Relaxed surfaces of AgCd2GaS4 (I-42m)

Miller indices refer to the conventional cell with roughly a = 5.8 Å, c = 11.0 Å. A slab's termination, or an adsorbate's site, needn't be the most stable one. Unless it was free, the lattice is the bulk crystal's, which may come from another functional.

A (110) slab (3 Ag, 6 Cd, 3 Ga and 12 S atoms), relaxed in r2SCAN+rVV10 with the first 8 atoms held:
24
Lattice="6.8492 0 0 -1.9288 6.572 0 0 0 24.8276" pbc="T T F"
Ag 0 0 11.305
S 2.351 1.01 11.305
Ga 2.46 3.286 11.305
S 4.613 4.031 11.305
S 1.438 4.051 13.192
Cd 3.425 0 13.357
Cd -0.964 3.286 13.357
S 5.827 0.765 13.523
S 2.204 0.69 7.034
S 4.879 4.263 7.034
Ag 2.808 3.026 7.673
Ga -1.616 6.338 7.66
S 5.8 0.785 9.1
Cd 3.377 0.036 9.173
Cd 5.836 3.322 9.173
S 1.387 4.089 9.469
S 2.149 0.819 15.388
S 4.74 4.279 15.388
Ga -1.914 6.561 15.424
Ag 2.232 3.457 15.594
Cd -0.558 3.174 17.003
Cd 1.717 6.214 17.003
S 5.889 0.719 17.329
S 1.506 4 17.948

A (101) slab (6 Ag, 12 Cd, 6 Ga and 24 S atoms), relaxed in r2SCAN+rVV10:
48
Lattice="5.8052 0 0 0 12.4074 0 0 0 29.7918" pbc="T T F"
S 4.685 4.397 7.779
S 1.775 10.446 7.825
Ag 0.002 11.94 8.203
Cd 3.085 3.067 8.898
Cd 0.323 8.751 8.957
S 1.429 6.563 9.055
S 3.981 0.598 9.232
Ga 5.752 4.936 9.633
Ga 2.831 11.087 9.726
S 1.216 3.143 10.439
S 4.172 9.327 10.369
Cd 5.75 1.047 11.047
Cd 2.863 7.206 11.002
S 4.477 5.367 11.513
S 1.495 11.522 11.537
Ag 2.89 3.531 12.342
Ag 5.745 9.64 12.368
S 4.43 1.635 13.128
S 1.555 7.819 13.095
Cd 5.789 5.899 13.592
Cd 2.857 12.12 13.591
S 1.313 3.884 14.339
S 4.189 10.102 14.33
Ga 5.773 2.135 14.906
Ga 2.87 8.328 14.885
S 1.287 0.361 15.462
S 4.215 6.579 15.453
Cd 2.886 4.564 16.2
Cd 5.759 10.75 16.201
S 4.458 2.644 16.697
S 1.527 8.828 16.664
Ag 2.842 0.823 17.424
Ag 5.793 6.932 17.45
S 1.575 5.096 18.279
S 4.398 11.348 18.254
Cd 2.847 9.415 18.745
Cd 5.766 3.257 18.789
S 1.27 1.135 19.423
S 4.119 7.32 19.353
Ga 5.733 11.783 20.066
Ga 2.85 5.526 20.159
S 1.079 9.864 20.559
S 4.332 3.9 20.737
Cd 3.225 1.711 20.835
Cd 0.182 7.396 20.894
Ag 2.905 10.93 21.589
S 4.678 0.017 21.967
S 1.782 6.065 22.013

A (102) slab (6 Ag, 12 Cd, 6 Ga and 24 S atoms), relaxed in r2SCAN+rVV10:
48
Lattice="5.8052 0 0 0 15.9702 0 0 0 24.6618" pbc="T T F"
S 4.438 7.876 6.946
S 4.177 12.004 7.002
S 4.181 15.643 7.332
S 4.604 3.752 7.371
Ag 3.287 5.888 7.809
Cd 3.232 9.805 7.755
Ga 3.204 13.733 7.882
Cd 3.187 1.894 8.02
Cd 5.658 7.681 9.081
Ag 5.584 11.65 9.089
Ga 5.748 3.801 9.29
S 1.312 5.616 9.34
S 1.476 13.654 9.275
Cd 5.796 15.71 9.298
S 1.24 1.89 9.5
S 1.424 9.715 9.483
S 4.423 3.702 11.175
S 4.2 7.831 11.243
S 4.115 11.497 11.234
Ga 2.791 9.615 11.312
Cd 2.852 5.691 11.355
Ag 2.914 1.663 11.471
Cd 2.789 13.644 11.499
S 4.425 15.564 11.453
Ag 0.011 7.521 13.191
S 1.522 9.59 13.209
Cd 5.692 11.51 13.163
Cd 5.755 3.492 13.306
Ga 5.694 15.539 13.35
S 1.297 1.353 13.419
S 1.213 13.657 13.428
S 1.52 5.482 13.487
S 4.142 7.294 15.162
S 4.327 15.438 15.179
S 4.214 3.568 15.322
Ga 2.845 5.383 15.372
Cd 2.894 9.444 15.364
S 4.379 11.5 15.387
Cd 2.755 1.502 15.581
Ag 2.681 13.504 15.573
Cd 0.284 7.289 16.642
Ga 0.301 11.421 16.78
Ag 0.385 3.296 16.853
Cd 0.329 15.349 16.906
S 1.701 5.432 17.291
S 1.278 9.511 17.33
S 1.535 1.308 17.716
S 1.274 13.15 17.66

A (001) slab (3 Ag, 6 Cd, 3 Ga and 12 S atoms), relaxed in r2SCAN+rVV10:
24
Lattice="5.8052 0 0 0 5.8052 0 0 0 30.8484" pbc="T T F"
Cd 0 2.903 8.435
S 1.813 1.424 8.567
S 3.992 4.381 8.567
Ag 0 0 9.779
Ga 2.903 2.903 9.934
S 4.286 1.588 11.212
S 1.519 4.218 11.212
Cd 2.903 0 12.619
Cd 0 2.903 12.744
S 1.354 1.316 14.147
S 4.451 4.489 14.147
Ga 0 0 15.424
Ag 2.903 2.903 15.424
S 4.451 1.316 16.702
S 1.354 4.489 16.702
Cd 0 2.903 18.104
Cd 2.903 0 18.229
S 1.519 1.588 19.637
S 4.286 4.218 19.637
Ga 2.903 2.903 20.914
Ag 0 0 21.069
S 3.992 1.424 22.282
S 1.813 4.381 22.282
Cd 0 2.903 22.414
